Relaxed surfaces of Mg19Te20Cs2 (P-4m2)

Miller indices refer to the conventional cell with roughly a = 4.6 Å, c = 65.9 Å. A slab's termination, or an adsorbate's site, needn't be the most stable one. Unless it was free, the lattice is the bulk crystal's, which may come from another functional.

A (001) slab (2 Cs, 19 Mg and 20 Te atoms), relaxed in r2SCAN+rVV10:
41
Lattice="4.6041 0 0 0 4.6041 0 0 0 79.934" pbc="T T F"
Cs 2.302 0 8.2
Te 0 2.302 9.827
Mg 2.302 2.302 11.481
Te 2.302 0 13.052
Mg 0 0 14.632
Te 0 2.302 16.216
Mg 2.302 2.302 17.8
Te 2.302 0 19.383
Mg 0 0 20.967
Te 0 2.302 22.551
Mg 2.302 2.302 24.134
Te 2.302 0 25.718
Mg 0 0 27.301
Te 0 2.302 28.884
Mg 2.302 2.302 30.468
Te 2.302 0 32.051
Mg 0 0 33.634
Te 0 2.302 35.217
Mg 2.302 2.302 36.801
Te 2.302 0 38.384
Mg 0 0 39.967
Te 0 2.302 41.55
Mg 2.302 2.302 43.133
Te 2.302 0 44.717
Mg 0 0 46.3
Te 0 2.302 47.883
Mg 2.302 2.302 49.466
Te 2.302 0 51.05
Mg 0 0 52.633
Te 0 2.302 54.216
Mg 2.302 2.302 55.8
Te 2.302 0 57.383
Mg 0 0 58.967
Te 0 2.302 60.551
Mg 2.302 2.302 62.134
Te 2.302 0 63.718
Mg 0 0 65.302
Te 0 2.302 66.882
Mg 2.302 2.302 68.453
Te 2.302 0 70.107
Cs 0 2.302 71.734
